Relaxed point defects in AgCa2TaO6 (P21/m)

Each is one defect in a periodic cell, named by the atoms that it adds and removes. Nearby atoms may have rearranged, and its site needn't be the most stable one. Unless it was free, the lattice is the bulk crystal's, which may come from another functional.

Ca in place of one Ta atom (Ag8Ca17O48Ta7, charge -3), loosely relaxed in r2SCAN:
80
Lattice="-4.6535 7.5187 -5.758 -4.6535 -7.5187 -5.758 -11.775 0 0.1625" pbc="T T T"
O -19.337 -0.326 -10.638
O -13.503 -0.355 -10.442
O -16.768 0.402 -9.516
O -11.165 0.381 -9.41
O -7.705 2.022 -9.042
Ca -10.028 -1.853 -8.903
Ca -15.946 -1.783 -8.88
O -13.454 1.871 -8.826
Ta -7.044 3.728 -8.654
Ta -12.861 -3.751 -8.556
Ta -12.868 -0.001 -8.559
Ca -6.981 -0.001 -8.639
Ta -12.875 3.748 -8.562
Ta -18.694 -3.729 -8.463
O -12.283 -1.874 -8.291
Ca -15.711 1.848 -8.215
Ca -9.793 1.78 -8.238
O -18.034 -2.024 -8.074
O -8.692 -3.416 -7.874
O -14.6 -3.354 -7.788
O -14.607 4.138 -7.761
O -14.571 -0.384 -7.71
O -8.723 4.197 -7.742
O -8.971 -0.405 -7.602
O -6.347 -4.229 -6.742
O -12.233 0.353 -6.677
O -12.274 3.388 -6.676
O -6.391 3.415 -6.736
O -12.279 -4.106 -6.648
O -6.4 0.324 -6.478
Ca -7.657 -1.772 -6.179
Ca -13.556 5.63 -6.051
Ca -7.652 5.65 -6.139
O -15.689 -5.607 -6.004
O -9.805 -5.614 -6.044
Ca -13.561 -1.877 -6.036
O -15.732 1.87 -5.91
O -9.831 1.88 -5.95
Ag -10.567 -7.491 -5.674
Ag -10.543 -3.761 -5.679
Ag -10.517 -0.031 -5.687
Ag -4.664 -0.018 -5.674
Ag -10.542 3.758 -5.679
Ag -16.429 -3.759 -5.599
Ag -16.429 3.759 -5.6
O -5.397 -1.913 -5.353
O -11.253 5.636 -5.41
O -5.353 5.647 -5.45
Ca -7.524 -5.645 -5.323
O -11.28 -1.907 -5.316
Ca -7.528 1.887 -5.308
Ca -13.426 -5.751 -5.18
Ca -13.432 1.867 -5.222
O -8.805 -3.415 -4.711
O -8.818 -0.356 -4.668
O -8.81 4.128 -4.683
O -14.737 -3.292 -4.617
O -14.64 -0.336 -4.631
O -14.693 4.101 -4.623
O -6.483 -4.167 -3.572
O -6.472 0.376 -3.559
O -12.361 3.319 -3.616
O -6.475 3.379 -3.599
O -12.393 -4.105 -3.486
O -12.346 0.361 -3.491
O -2.863 1.867 -3.165
Ca -5.433 -1.897 -3.097
O -8.761 1.89 -3.065
Ca -11.351 -1.89 -3.039
Ta -8.215 -0.001 -2.801
Ta -14.103 -0.001 -2.72
Ca -5.078 1.888 -2.563
O -7.67 -1.892 -2.539
Ca -10.997 1.895 -2.503
O -13.567 -1.868 -2.438
O -4.085 -0.361 -2.11
O -9.958 -0.378 -2.043
O -1.789 0.335 -0.971
O -7.612 0.353 -0.934
Ag -11.765 0.014 0.07

Ca in place of one Ta atom (Ag8Ca17O48Ta7, charge -2, atomic moments summing to 0.9 μB), loosely relaxed in r2SCAN:
80
Lattice="-4.6535 7.5187 -5.758 -4.6535 -7.5187 -5.758 -11.775 0 0.1625" pbc="T T T"
O -19.365 -0.337 -10.616
O -13.512 -0.351 -10.442
O -16.779 0.378 -9.545
O -11.157 0.38 -9.397
O -7.697 2.009 -9.042
Ca -15.932 -1.855 -8.854
Ca -10.05 -1.883 -8.923
O -13.446 1.873 -8.821
Ta -7.037 3.725 -8.656
Ta -12.863 -3.757 -8.552
Ta -12.869 -0.002 -8.558
Ta -18.702 -3.728 -8.462
Ca -18.757 -0.001 -8.478
O -12.291 -1.875 -8.296
Ca -9.806 1.852 -8.264
Ca -15.687 1.88 -8.196
O -18.041 -2.012 -8.076
O -8.695 -3.4 -7.863
O -14.596 -3.375 -7.765
O -14.61 4.13 -7.761
O -8.724 4.183 -7.75
O -14.582 -0.382 -7.721
O -8.959 -0.381 -7.573
O -6.353 -4.214 -6.737
O -12.225 0.35 -6.676
O -12.264 3.395 -6.678
O -6.385 3.415 -6.743
O -12.276 -4.104 -6.647
O -6.372 0.335 -6.503
Ca -7.606 -1.805 -6.139
Ca -7.657 5.644 -6.14
O -15.711 -5.616 -6.003
O -9.826 -5.625 -6.023
Ca -13.559 -1.875 -6.035
O -9.821 1.879 -5.97
Ca -13.573 5.629 -6.049
O -15.72 1.874 -5.909
Ag -4.656 -3.762 -5.759
Ag -4.656 3.756 -5.759
Ag -10.579 -7.495 -5.66
Ag -10.542 -3.761 -5.679
Ag -10.504 -0.026 -5.701
Ag -4.652 -0.009 -5.674
Ag -10.542 3.758 -5.68
O -5.361 5.642 -5.453
O -5.37 -1.905 -5.358
O -11.262 5.638 -5.389
Ca -7.524 -5.646 -5.325
O -11.258 -1.896 -5.338
Ca -7.51 1.887 -5.312
Ca -13.478 -5.715 -5.219
Ca -13.426 1.872 -5.219
O -8.809 -3.417 -4.713
O -8.805 -0.351 -4.685
O -8.82 4.122 -4.681
O -14.731 -3.307 -4.623
O -14.64 -0.335 -4.631
O -14.698 4.101 -4.618
O -6.49 -4.146 -3.593
O -6.473 0.378 -3.557
O -12.359 3.334 -3.609
O -6.476 3.387 -3.597
O -12.389 -4.121 -3.496
O -12.343 0.354 -3.503
O -2.859 1.87 -3.158
Ca -5.427 -1.89 -3.101
O -8.761 1.886 -3.064
Ca -11.351 -1.891 -3.047
Ta -8.222 -3.763 -2.807
Ta -8.215 -0.002 -2.8
Ta -14.102 -0.001 -2.72
Ca -5.079 1.889 -2.556
O -7.669 -1.888 -2.537
Ca -11.004 1.888 -2.502
O -13.57 -1.873 -2.444
O -4.086 -0.357 -2.1
O -9.958 -0.38 -2.044
O -1.791 0.332 -0.972
O -7.626 0.35 -0.916
Ag -11.78 0.01 0.075

Ta in place of one O atom (Ag8Ca16O47Ta9, charge +3), loosely relaxed in r2SCAN:
80
Lattice="-4.6535 7.5187 -5.758 -4.6535 -7.5187 -5.758 -11.775 0 0.1625" pbc="T T T"
Ag -9.299 -0.129 -11.295
O -13.496 -0.401 -10.59
O -19.333 -0.429 -10.243
O -11.129 0.269 -9.453
O -17.043 0.383 -9.302
O -13.41 1.881 -9.08
Ca -15.816 -1.823 -9.023
Ca -10.186 -1.941 -8.746
Ta -12.924 0.02 -8.657
Ca -9.723 1.882 -8.724
O -7.423 1.881 -8.666
O -12.479 -1.942 -8.451
Ta -13.009 -3.799 -8.358
Ta -18.676 -0.028 -8.406
Ta -18.678 3.786 -8.407
Ca -15.626 1.88 -8.338
O -18.014 -1.925 -8.226
O -8.593 -3.436 -7.997
O -14.658 -0.259 -7.871
O -14.649 4.019 -7.861
O -8.654 -0.465 -7.748
O -8.651 4.233 -7.746
O -14.656 -3.151 -7.596
O -12.339 3.368 -6.851
O -6.214 -4.102 -6.798
O -12.353 0.391 -6.841
O -12.363 -4.167 -6.597
O -6.334 0.237 -6.641
O -6.329 3.525 -6.642
O -9.778 -5.641 -6.164
Ag -10.391 0.08 -6.248
Ag -10.393 3.678 -6.231
Ca -7.541 -1.947 -6.088
Ca -7.544 5.707 -6.088
Ca -13.467 -1.819 -6.04
O -15.739 1.886 -6.032
Ca -13.468 5.579 -6.046
Ag -10.555 -3.816 -5.759
O -11.159 -1.957 -5.565
Ag -16.335 0.002 -5.613
Ag -16.335 3.763 -5.614
O -11.163 5.714 -5.557
Ag -4.641 -3.636 -5.548
Ca -13.507 1.883 -5.485
Ca -7.562 -5.643 -5.428
O -5.306 -1.778 -5.283
Ca -7.261 1.881 -5.265
O -5.313 5.535 -5.274
O -15.898 -5.645 -5.187
Ca -13.479 -5.641 -5.163
O -8.844 -3.357 -4.834
O -14.512 -0.243 -4.674
O -14.514 4.008 -4.671
O -14.684 -3.336 -4.487
O -9.134 0.469 -4.523
O -9.134 3.297 -4.52
Ta -10.531 1.878 -4.144
O -6.473 -4.021 -3.704
O -11.926 0.585 -3.64
O -11.93 3.176 -3.636
O -12.389 -4.137 -3.545
O -6.637 0.447 -3.48
O -6.639 3.315 -3.475
Ca -11.16 -1.94 -3.271
O -2.549 1.88 -3.109
Ca -5.531 -1.818 -2.997
Ta -8.269 -3.777 -2.905
Ta -14.047 -0.056 -2.787
Ta -14.042 3.813 -2.787
O -7.822 -1.815 -2.701
Ta -8.354 0.041 -2.603
Ca -5.05 1.879 -2.641
O -13.36 -1.835 -2.477
O -9.494 1.881 -2.461
O -3.945 -0.324 -2.242
O -10 -0.612 -1.85
Ca -11.753 1.872 -1.616
O -1.566 0.335 -1.043
O -7.711 0.405 -0.841
Ag -5.902 0.053 0.001

Ta in place of one O atom (Ag8Ca16O47Ta9, charge +5, atomic moments summing to 1.8 μB), loosely relaxed in r2SCAN:
80
Lattice="-4.6535 7.5187 -5.758 -4.6535 -7.5187 -5.758 -11.775 0 0.1625" pbc="T T T"
Ag -9.29 -0.114 -11.332
O -13.531 -0.422 -10.555
O -19.355 -0.432 -10.241
O -11.11 0.252 -9.479
O -17.033 0.386 -9.273
O -13.326 1.879 -9.012
Ca -10.13 -1.977 -8.887
Ca -15.851 -1.797 -8.856
Ta -12.87 -0.001 -8.655
Ca -9.728 1.895 -8.739
O -7.438 1.88 -8.704
Ta -12.988 -3.787 -8.385
O -12.423 -1.952 -8.449
Ta -18.677 -0.013 -8.422
Ta -18.673 3.768 -8.426
Ca -15.584 1.877 -8.342
O -18.071 -1.921 -8.224
O -8.613 -3.455 -7.99
O -14.581 -0.232 -7.792
O -14.572 3.987 -7.783
O -8.682 -0.421 -7.725
O -8.69 4.166 -7.735
O -14.626 -3.157 -7.593
O -6.228 -4.081 -6.793
O -12.215 0.316 -6.801
O -12.175 3.425 -6.818
O -6.336 0.249 -6.664
O -6.337 3.52 -6.664
O -12.345 -4.186 -6.622
Ag -10.333 -0.477 -6.324
Ag -10.313 4.28 -6.319
O -9.797 -5.644 -6.12
Ca -7.473 -2.006 -6.11
Ca -7.467 5.762 -6.111
Ca -13.556 -1.818 -6.027
O -15.717 1.886 -6.045
Ca -13.561 5.585 -6.029
Ag -10.589 -7.453 -5.715
Ag -10.586 -3.831 -5.719
Ag -4.629 -3.647 -5.587
Ag -16.338 0.03 -5.648
Ag -16.338 3.738 -5.648
Ca -13.463 1.882 -5.503
Ca -7.546 -5.633 -5.429
O -11.326 -2.02 -5.369
O -5.267 -1.777 -5.393
O -5.272 5.536 -5.374
Ca -7.295 1.881 -5.314
O -11.34 5.781 -5.349
O -15.915 -5.643 -5.195
Ca -13.509 -5.644 -5.197
O -8.88 -3.347 -4.798
O -14.542 -0.213 -4.679
O -14.54 3.976 -4.68
O -9.194 0.482 -4.551
O -14.703 -3.328 -4.483
O -9.198 3.296 -4.544
Ta -10.515 1.885 -4.072
O -6.463 -4 -3.753
O -11.935 0.583 -3.656
O -11.944 3.187 -3.648
O -12.376 -4.145 -3.515
O -6.647 0.447 -3.532
O -6.65 3.308 -3.529
Ca -11.192 -1.97 -3.115
Ca -5.481 -1.779 -3.149
O -2.53 1.878 -3.071
Ta -8.21 -3.762 -2.891
Ta -14.073 -0.055 -2.811
Ta -14.065 3.81 -2.814
O -7.77 -1.809 -2.697
Ta -8.335 0.029 -2.633
Ca -5.081 1.878 -2.635
O -13.414 -1.84 -2.473
O -9.54 1.88 -2.43
O -3.966 -0.315 -2.234
O -9.973 -0.609 -1.851
Ca -11.845 1.87 -1.625
O -1.586 0.315 -1.031
O -7.695 0.419 -0.866

Ta in place of one O atom (Ag8Ca16O47Ta9, charge +7), loosely relaxed in r2SCAN:
80
Lattice="-4.6535 7.5187 -5.758 -4.6535 -7.5187 -5.758 -11.775 0 0.1625" pbc="T T T"
Ag -9.277 -0.106 -11.343
O -13.564 -0.415 -10.601
O -19.409 -0.478 -10.167
O -11.105 0.253 -9.547
O -17.042 0.38 -9.22
O -13.276 1.878 -9.025
Ca -10.115 -1.975 -8.919
Ca -15.869 -1.786 -8.765
Ta -12.851 -0.026 -8.761
O -12.45 -1.977 -8.657
Ca -9.735 1.882 -8.716
O -7.437 1.884 -8.728
Ta -12.99 -3.797 -8.438
Ta -18.688 0.001 -8.401
Ta -18.682 3.758 -8.402
Ca -15.553 1.878 -8.339
O -18.117 -1.911 -8.198
O -8.634 -3.451 -7.963
O -8.801 -0.27 -7.662
O -14.5 -0.196 -7.74
O -14.488 3.939 -7.708
O -8.779 4.08 -7.669
O -14.613 -3.172 -7.583
O -12.1 0.116 -6.874
O -12.056 3.553 -6.85
O -6.206 -4.084 -6.803
O -12.374 -4.104 -6.615
O -6.358 0.224 -6.644
O -6.349 3.528 -6.647
Ag -10.292 -0.638 -6.261
Ag -10.28 4.448 -6.297
O -9.86 -5.632 -6.095
Ca -7.412 -2.017 -6.069
Ca -7.405 5.773 -6.073
Ca -13.577 -1.834 -6.007
O -15.734 1.882 -6.049
Ca -13.587 5.589 -6.006
Ag -10.627 -3.806 -5.711
Ag -4.619 -3.664 -5.588
Ag -16.34 0.033 -5.645
Ag -16.339 3.725 -5.638
Ca -7.539 -5.637 -5.494
Ca -13.479 1.878 -5.531
O -5.231 -1.787 -5.41
O -5.237 5.537 -5.389
O -11.354 -1.981 -5.258
Ca -7.301 1.872 -5.327
O -11.363 5.757 -5.279
O -15.889 -5.647 -5.21
Ca -13.511 -5.623 -5.201
O -8.91 -3.334 -4.802
O -14.538 -0.188 -4.682
O -14.54 3.946 -4.673
O -9.198 0.428 -4.592
O -9.196 3.315 -4.611
O -14.74 -3.306 -4.427
Ta -10.53 1.89 -4.123
O -6.448 -3.99 -3.794
O -11.925 0.594 -3.708
O -11.911 3.187 -3.686
O -12.376 -4.129 -3.465
O -6.65 0.455 -3.508
O -6.646 3.274 -3.511
Ca -5.471 -1.755 -3.182
Ta -8.183 -3.747 -2.972
Ca -11.207 -1.992 -2.996
O -2.514 1.88 -3.045
O -7.789 -1.797 -2.794
Ta -14.091 -0.056 -2.805
Ta -14.097 3.813 -2.795
Ta -8.346 0.03 -2.663
Ca -5.087 1.874 -2.627
O -9.519 1.882 -2.503
O -13.456 -1.847 -2.447
O -3.978 -0.305 -2.221
O -9.975 -0.587 -1.819
Ca -11.816 1.872 -1.65
O -1.554 0.317 -1.05
O -7.734 0.383 -0.85
Ag -5.979 0.062 0.03

Ta in place of one O atom (Ag8Ca16O47Ta9, charge +4, atomic moments summing to 0.9 μB), loosely relaxed in r2SCAN:
80
Lattice="-4.6535 7.5187 -5.758 -4.6535 -7.5187 -5.758 -11.775 0 0.1625" pbc="T T T"
Ag -9.294 -0.133 -11.305
O -13.504 -0.411 -10.604
O -19.338 -0.44 -10.245
O -11.128 0.276 -9.45
O -17.034 0.367 -9.312
O -13.41 1.88 -9.092
Ca -15.829 -1.823 -8.987
Ca -10.165 -1.918 -8.761
Ta -12.925 0.015 -8.699
Ca -9.693 1.872 -8.745
O -7.4 1.882 -8.691
O -12.466 -1.94 -8.488
Ta -12.989 -3.79 -8.373
Ta -18.673 -0.026 -8.416
Ta -18.674 3.784 -8.416
Ca -15.633 1.878 -8.332
O -18.028 -1.924 -8.215
O -8.613 -3.437 -7.98
O -14.635 -0.254 -7.852
O -14.63 4.01 -7.841
O -8.662 -0.422 -7.743
O -8.652 4.207 -7.73
O -14.639 -3.153 -7.604
O -6.221 -4.088 -6.783
O -12.342 0.349 -6.85
O -12.341 3.398 -6.843
O -6.321 0.241 -6.653
O -6.318 3.52 -6.652
O -12.349 -4.146 -6.602
Ag -10.44 0.053 -6.199
Ag -10.429 3.72 -6.219
O -9.806 -5.64 -6.144
Ca -7.526 -1.915 -6.083
Ca -13.509 5.57 -6.051
Ca -7.525 5.673 -6.079
Ca -13.504 -1.813 -6.046
O -15.731 1.882 -6.027
Ag -10.553 -3.798 -5.767
Ag -4.637 -3.635 -5.554
Ag -16.335 0.007 -5.61
Ag -16.333 3.753 -5.611
O -11.183 -1.94 -5.54
Ca -13.499 1.876 -5.475
O -11.188 5.699 -5.538
Ca -7.553 -5.639 -5.446
O -5.298 -1.777 -5.292
Ca -7.262 1.88 -5.288
O -5.299 5.529 -5.28
O -15.899 -5.645 -5.191
Ca -13.478 -5.639 -5.18
O -8.847 -3.348 -4.839
O -14.517 -0.231 -4.662
O -14.519 3.991 -4.657
O -14.689 -3.326 -4.486
O -9.132 0.468 -4.546
O -9.132 3.307 -4.54
Ta -10.524 1.893 -4.096
O -6.469 -4.033 -3.688
O -11.907 0.589 -3.648
O -11.911 3.188 -3.633
O -12.377 -4.12 -3.548
O -6.635 0.444 -3.497
O -6.636 3.307 -3.491
Ca -11.175 -1.947 -3.234
O -2.521 1.88 -3.071
Ca -5.512 -1.835 -3.015
Ta -8.266 -3.778 -2.933
Ta -14.071 -0.063 -2.774
Ta -14.065 3.82 -2.773
O -7.811 -1.821 -2.721
Ta -8.34 0.03 -2.62
Ca -5.064 1.877 -2.641
O -13.373 -1.833 -2.465
O -9.484 1.882 -2.449
O -3.966 -0.319 -2.23
O -9.989 -0.61 -1.86
Ca -11.795 1.869 -1.607
O -1.573 0.32 -1.027
O -7.7 0.391 -0.851
Ag -5.904 0.038 -0.013

Ta in place of one O atom (Ag8Ca16O47Ta9, charge +6, atomic moments summing to 0.9 μB), loosely relaxed in r2SCAN:
80
Lattice="-4.6535 7.5187 -5.758 -4.6535 -7.5187 -5.758 -11.775 0 0.1625" pbc="T T T"
Ag -9.281 0.015 -11.322
O -13.483 -0.063 -10.805
O -19.421 -0.384 -10.128
O -11.094 0.418 -9.552
O -12.973 -2.049 -9.469
O -17.044 0.467 -9.09
O -13.251 1.893 -9.046
Ca -10.063 -1.995 -8.918
Ta -12.818 -0.139 -8.932
Ca -15.826 -1.643 -8.744
O -7.524 1.921 -8.627
Ta -13.093 -3.784 -8.531
Ta -6.953 0.052 -8.521
Ta -6.941 3.8 -8.51
Ca -9.855 1.886 -8.287
O -18.087 -1.867 -8.221
Ca -15.494 1.873 -8.229
O -8.541 -3.428 -7.943
O -14.271 -0.114 -7.664
O -14.641 -3.139 -7.573
O -8.799 -0.325 -7.607
O -8.698 4.214 -7.608
O -11.725 -1.266 -7.516
O -14.216 3.875 -7.473
O -6.128 -4.113 -6.834
O -12.46 -3.994 -6.621
O -6.421 0.195 -6.568
O -6.403 3.599 -6.554
O -9.926 -5.515 -6.273
O -11.295 1.831 -6.278
Ca -7.458 -1.972 -6.167
Ag -10.349 -0.702 -6.187
Ag -10.079 4.618 -6.122
Ca -7.433 5.852 -6.101
Ca -13.545 -1.874 -5.962
O -15.893 1.891 -5.957
Ca -13.601 5.765 -5.922
Ag -10.654 -7.313 -5.779
Ag -10.694 -3.755 -5.755
Ca -7.565 -5.647 -5.611
Ag -16.408 -0.005 -5.577
Ag -16.391 3.798 -5.585
Ag -4.609 -3.69 -5.549
Ca -13.672 1.957 -5.522
O -5.249 5.653 -5.418
O -15.732 -5.593 -5.34
O -5.296 -1.837 -5.328
Ca -7.341 1.887 -5.306
O -11.363 5.905 -5.254
Ca -13.423 -5.541 -5.101
O -11.365 -1.991 -5.05
O -8.89 -3.343 -4.884
O -14.568 -0.203 -4.712
O -9.286 3.205 -4.735
O -14.569 4.055 -4.66
O -9.347 0.297 -4.649
Ta -10.771 1.831 -4.513
O -14.717 -3.322 -4.393
O -12.069 0.569 -3.716
O -12.022 3.179 -3.749
O -6.72 0.5 -3.495
O -6.419 -3.914 -3.376
O -6.665 3.382 -3.438
O -12.339 -4.131 -3.291
O -2.619 1.919 -3.179
Ta -8.268 -3.721 -3.139
Ca -5.533 -1.693 -3.091
Ca -11.214 -2.017 -2.816
Ta -14.035 0.007 -2.836
Ca -5.035 1.924 -2.753
Ta -13.993 3.814 -2.807
O -7.9 -1.775 -2.726
O -9.351 1.928 -2.746
Ta -8.42 0.107 -2.65
O -13.461 -1.811 -2.445
O -3.951 -0.24 -2.258
O -10.068 -0.443 -1.763
Ca -11.531 1.89 -1.767
O -1.492 0.431 -1.122
O -7.802 0.436 -0.831

Ta in place of one Ag atom (Ag7Ca16O48Ta9, charge +2), loosely relaxed in r2SCAN:
80
Lattice="-4.6535 7.5187 -5.758 -4.6535 -7.5187 -5.758 -11.775 0 0.1625" pbc="T T T"
Ag -15.176 -0.004 -11.429
Ta -9.474 0.095 -11.301
O -13.345 -0.302 -10.528
O -19.524 -0.35 -10.297
O -10.655 0.498 -9.912
O -17.069 0.355 -9.201
Ca -9.967 -2.079 -8.883
O -13.331 1.859 -8.89
O -7.593 1.87 -8.858
Ca -16.028 -1.896 -8.801
Ta -12.954 -0.039 -8.594
Ta -7.024 0.007 -8.556
Ta -6.989 3.747 -8.637
Ta -12.869 3.779 -8.528
O -12.216 -1.839 -8.436
Ca -15.653 1.92 -8.274
O -18.264 -1.892 -8.22
Ca -9.849 1.954 -8.211
O -14.556 -0.374 -7.795
O -8.762 -0.443 -7.773
O -14.624 4.066 -7.75
O -8.717 4.147 -7.821
O -8.686 -3.522 -7.745
O -14.571 -3.287 -7.737
O -11.979 0.48 -6.983
O -6.331 -4.095 -6.746
O -6.451 0.304 -6.658
O -12.236 3.416 -6.657
O -6.386 3.411 -6.735
O -12.298 -4.045 -6.646
Ca -7.676 5.58 -6.16
Ca -7.694 -1.882 -6.067
O -9.889 -5.639 -6.016
Ca -13.539 -1.984 -5.992
O -15.729 1.87 -5.971
Ca -13.564 5.648 -5.956
O -9.771 1.882 -5.938
O -15.777 -5.658 -5.8
Ag -4.673 -0.003 -5.771
Ag -10.57 -3.742 -5.684
Ag -4.653 -3.729 -5.731
Ag -10.508 0.006 -5.699
Ag -16.435 3.737 -5.628
Ag -10.523 3.753 -5.644
O -5.277 5.686 -5.516
Ca -7.637 -5.488 -5.399
O -11.264 -1.856 -5.388
O -5.372 -1.867 -5.396
Ca -13.381 1.885 -5.3
Ca -7.514 1.885 -5.265
O -11.224 5.637 -5.325
Ca -13.428 -5.637 -5.217
O -8.846 -3.424 -4.683
O -14.675 -0.341 -4.729
O -8.797 4.094 -4.697
O -14.718 -3.424 -4.6
O -14.757 4.105 -4.586
O -8.945 -0.411 -4.533
O -12.344 0.356 -3.697
O -12.4 -4.156 -3.557
O -6.49 -4.056 -3.61
O -6.477 3.348 -3.573
O -6.562 0.361 -3.491
O -12.356 3.402 -3.528
O -2.837 1.852 -3.205
Ca -5.472 -1.853 -3.086
Ca -11.246 -1.847 -3.079
O -8.835 1.898 -2.983
Ta -14.077 -0.038 -2.85
Ta -8.227 3.765 -2.802
Ta -8.285 0.022 -2.71
Ta -14.088 3.731 -2.719
O -13.512 -1.894 -2.492
O -7.746 -1.865 -2.461
Ca -5.088 1.831 -2.546
Ca -11.113 1.834 -2.404
O -3.982 -0.373 -2.108
O -10.04 -0.323 -1.773
O -1.417 0.395 -1.214
O -7.65 0.305 -0.789

Ta in place of one Ag atom (Ag7Ca16O48Ta9, charge +3, atomic moments summing to 0.9 μB), loosely relaxed in r2SCAN:
80
Lattice="-4.6535 7.5187 -5.758 -4.6535 -7.5187 -5.758 -11.775 0 0.1625" pbc="T T T"
Ag -15.174 -0.005 -11.423
Ta -9.419 0.092 -11.362
O -13.334 -0.301 -10.549
O -19.559 -0.38 -10.223
O -10.629 0.517 -10.006
O -17.099 0.355 -9.144
Ca -9.949 -2.074 -8.919
O -13.321 1.852 -8.888
Ca -16.053 -1.91 -8.768
O -7.616 1.869 -8.844
Ta -12.873 -3.751 -8.559
Ta -12.966 -0.051 -8.612
Ta -6.993 3.745 -8.638
Ta -7.023 0.024 -8.525
Ta -12.871 3.776 -8.52
O -12.203 -1.837 -8.444
Ca -15.648 1.926 -8.266
O -18.322 -1.881 -8.189
Ca -9.88 1.95 -8.225
O -8.702 -3.544 -7.752
O -14.565 -0.376 -7.81
O -8.713 4.166 -7.822
O -14.566 -3.288 -7.738
O -8.835 -0.403 -7.672
O -14.625 4.036 -7.728
O -11.966 0.49 -7.01
O -6.325 -4.095 -6.746
O -12.286 -4.045 -6.652
O -12.236 3.429 -6.65
O -6.399 3.413 -6.737
O -6.47 0.295 -6.623
Ca -7.661 5.54 -6.139
O -9.883 -5.649 -6.034
Ca -13.535 -1.986 -5.997
Ca -7.69 -1.896 -6.033
O -15.75 1.864 -5.966
O -9.793 1.886 -5.933
Ca -13.563 5.624 -5.931
O -15.742 -5.646 -5.814
Ag -4.675 -0.007 -5.768
Ag -10.562 -3.751 -5.693
Ag -4.643 -3.73 -5.728
Ag -10.528 0.005 -5.694
Ag -16.448 3.735 -5.633
Ag -10.531 3.759 -5.63
O -5.275 5.69 -5.558
Ca -7.63 -5.474 -5.39
O -11.263 -1.868 -5.387
O -5.364 -1.87 -5.385
Ca -13.416 1.918 -5.329
O -11.22 5.645 -5.298
Ca -13.425 -5.604 -5.225
Ca -7.532 1.879 -5.25
O -14.655 -0.333 -4.756
O -8.856 -3.431 -4.673
O -8.803 4.082 -4.694
O -14.709 -3.428 -4.605
O -14.776 4.098 -4.578
O -8.985 -0.412 -4.494
O -12.254 0.348 -3.82
O -12.402 -4.172 -3.557
O -6.496 -4.037 -3.61
O -6.478 3.348 -3.589
O -6.576 0.347 -3.45
O -12.361 3.445 -3.526
O -2.79 1.839 -3.224
Ca -11.209 -1.88 -3.068
Ca -5.492 -1.86 -3.076
O -8.839 1.898 -2.97
Ta -14.08 -0.059 -2.876
Ta -2.322 3.731 -2.873
Ta -8.296 0.031 -2.666
Ca -5.079 1.842 -2.57
O -13.488 -1.893 -2.532
O -7.777 -1.864 -2.449
Ca -11.114 1.877 -2.408
O -3.939 -0.372 -2.144
O -10.064 -0.317 -1.705
O -1.282 0.413 -1.363
O -7.66 0.298 -0.752

Ta in place of one Ca atom (Ag8Ca15O48Ta9, charge +3), loosely relaxed in r2SCAN:
80
Lattice="-4.6535 7.5187 -5.758 -4.6535 -7.5187 -5.758 -11.775 0 0.1625" pbc="T T T"
O -19.393 -0.38 -10.379
O -13.352 -0.306 -10.436
O -17.077 0.476 -9.302
O -10.968 0.63 -9.1
O -7.79 1.878 -9.062
Ca -10.003 -1.849 -8.914
Ca -15.985 -1.939 -8.754
O -13.417 1.88 -8.8
Ta -7.031 -3.773 -8.621
Ta -18.725 0.005 -8.535
Ta -12.894 0.007 -8.52
Ta -12.89 3.75 -8.517
O -12.248 -1.842 -8.389
Ta -9.647 1.882 -8.279
O -18.297 -1.839 -8.239
Ca -15.66 1.884 -8.2
O -8.838 -0.012 -7.881
O -8.834 3.776 -7.866
O -8.727 -3.323 -7.768
O -14.597 -0.36 -7.784
O -14.592 4.119 -7.783
O -14.539 -3.371 -7.739
O -6.405 0.353 -6.796
O -6.402 3.398 -6.794
O -12.171 -4.067 -6.69
O -6.389 -4.078 -6.726
O -12.33 0.253 -6.589
O -12.33 3.501 -6.59
O -9.937 1.879 -6.354
Ca -7.626 -1.868 -6.073
Ca -7.634 5.622 -6.074
O -15.719 -5.64 -5.976
O -9.778 -5.642 -6.017
Ca -13.534 -1.876 -5.994
Ca -13.537 5.634 -5.997
O -15.745 1.878 -5.92
Ag -4.689 0.006 -5.758
Ag -4.691 3.749 -5.755
Ag -10.456 -3.762 -5.679
Ag -10.56 -0.051 -5.713
Ag -10.563 3.806 -5.712
Ag -16.421 -3.759 -5.64
Ca -13.403 -5.636 -5.374
O -5.369 -1.895 -5.444
O -5.373 5.652 -5.441
Ca -7.522 -5.639 -5.326
O -11.211 -1.908 -5.28
Ca -7.521 1.875 -5.342
O -11.216 5.662 -5.275
Ca -13.455 1.873 -5.22
O -8.698 -3.457 -4.678
O -8.811 -0.29 -4.747
O -8.819 4.047 -4.74
O -14.739 -3.382 -4.619
O -14.753 -0.325 -4.594
O -14.758 4.083 -4.592
O -6.46 0.352 -3.671
O -6.46 3.414 -3.674
O -12.422 -4.211 -3.544
O -12.405 0.335 -3.476
O -12.403 3.418 -3.482
O -6.314 -4.388 -3.351
Ca -5.345 -1.918 -3.157
O -2.941 1.879 -3.095
Ca -11.338 -1.826 -2.999
O -8.714 1.878 -3.042
Ta -2.381 0.01 -2.858
Ta -14.079 -3.769 -2.77
Ta -8.176 -0.022 -2.83
Ta -8.176 3.776 -2.829
O -7.59 -1.92 -2.634
O -13.65 -1.924 -2.472
Ca -10.994 1.871 -2.495
Ca -5.196 1.878 -2.539
O -9.889 -0.395 -1.994
O -4.078 -0.442 -2.015
O -1.742 0.318 -0.965
O -7.529 0.3 -0.929
Ag -11.77 -0.002 0.117
Ag -5.806 -0.003 0.078
